Relaxed structures: In0.0625Al0.1875Ga0.75N/GaN on GaN(10−10)

Each layer is strained to the substrate's lattice, and an alloy is one quasirandom cell.

A superlattice of the two layers (Al6Ga56In2N64), relaxed in r2SCAN:
128
Lattice="10.362 0 0 0 6.364 0 0 0 22.0762" pbc="T T T"
Ga 3.911 1.619 0.936
N 5.858 1.604 0.935
Ga 9.045 1.616 0.915
N 0.623 1.738 0.866
N 0.622 4.626 0.865
Ga 3.911 4.746 0.933
Ga 9.045 4.748 0.912
N 5.856 4.762 0.924
In 1.293 -0.001 1.821
N 8.446 -0.001 1.839
Al 1.291 3.183 1.837
N 3.407 0 1.856
N 3.208 3.183 1.905
Ga 6.467 3.187 1.881
N 8.404 3.183 1.865
Ga 6.474 6.36 1.854
N 0.672 3.185 3.643
Al 3.868 3.186 3.693
N 5.776 3.222 3.718
Ga 9.068 3.188 3.69
N 5.883 6.327 3.723
Ga 3.93 6.361 3.713
Ga 9.019 6.356 3.71
N 0.592 6.361 3.792
Ga 1.292 1.588 4.612
N 3.266 1.622 4.592
Ga 6.464 1.606 4.606
N 8.41 1.606 4.606
N 3.259 4.742 4.597
Ga 1.293 4.776 4.616
Al 6.46 4.76 4.612
N 8.354 4.755 4.607
N 0.628 1.469 6.42
Ga 3.905 1.574 6.446
N 5.85 1.584 6.448
Ga 9.047 1.572 6.443
Ga 3.918 4.791 6.444
N 5.872 4.78 6.41
Ga 9.034 4.789 6.436
N 0.616 4.896 6.418
In 1.29 3.185 7.417
N 3.405 3.185 7.38
Ga 6.474 3.182 7.373
N 8.446 3.18 7.378
Al 1.288 6.362 7.359
N 3.208 6.361 7.402
Ga 6.465 6.363 7.382
N 8.403 6.363 7.382
N 0.668 0.001 9.16
Al 3.868 0.003 9.192
N 5.775 0.037 9.22
Ga 9.064 0.005 9.207
N 5.885 3.148 9.242
Ga 3.932 3.18 9.236
Ga 9.012 3.175 9.252
N 0.587 3.179 9.397
N 3.257 1.553 10.098
Al 6.454 1.573 10.122
N 8.351 1.568 10.134
N 3.264 4.81 10.097
Ga 6.459 4.793 10.126
N 8.408 4.793 10.136
Ga 1.295 1.564 10.164
Ga 1.294 4.797 10.163
Ga 3.889 1.584 11.949
N 5.847 1.588 11.913
N 0.644 1.573 11.989
Ga 9.05 1.584 11.959
N 0.653 4.79 11.993
Ga 3.879 4.779 11.955
N 5.828 4.775 11.965
Ga 9.06 4.778 11.97
Ga 1.292 0.002 12.914
N 3.245 0.003 12.884
Ga 6.468 0.005 12.876
N 8.418 0 12.891
Ga 1.286 3.179 12.882
N 3.243 3.178 12.866
Ga 6.47 3.176 12.867
N 8.424 3.181 12.879
N 0.649 0 14.738
Ga 3.884 0.001 14.721
N 5.833 0.003 14.716
Ga 9.06 0 14.724
N 0.653 3.182 14.722
Ga 3.88 3.181 14.712
N 5.833 3.179 14.709
Ga 9.061 3.181 14.718
Ga 1.291 1.591 15.642
N 3.244 1.592 15.64
Ga 6.471 1.592 15.639
N 8.422 1.592 15.64
Ga 1.291 4.773 15.641
N 3.245 4.772 15.638
Ga 6.47 4.772 15.634
N 8.422 4.772 15.639
N 0.652 1.587 17.474
Ga 3.882 1.59 17.479
N 5.833 1.59 17.478
Ga 9.061 1.591 17.477
N 0.651 4.778 17.474
Ga 3.883 4.775 17.478
N 5.834 4.775 17.475
Ga 9.06 4.774 17.476
Ga 1.29 0 18.401
N 3.244 0 18.407
Ga 6.471 0 18.403
N 8.425 0 18.4
Ga 1.293 3.182 18.373
N 3.246 3.182 18.397
Ga 6.469 3.182 18.396
N 8.419 3.182 18.391
N 0.658 0.001 20.246
N 5.832 0.001 20.244
Ga 9.063 0.001 20.239
N 0.649 3.182 20.187
Ga 3.882 3.182 20.236
N 5.832 3.182 20.236
Ga 9.062 3.182 20.225
Ga 3.88 0.001 20.252
Ga 1.288 1.619 21.134
Ga 1.288 4.746 21.132
N 8.421 4.77 21.149
N 3.246 1.597 21.175
Ga 6.473 1.595 21.163
N 8.421 1.595 21.151
N 3.245 4.768 21.173
Ga 6.474 4.77 21.157
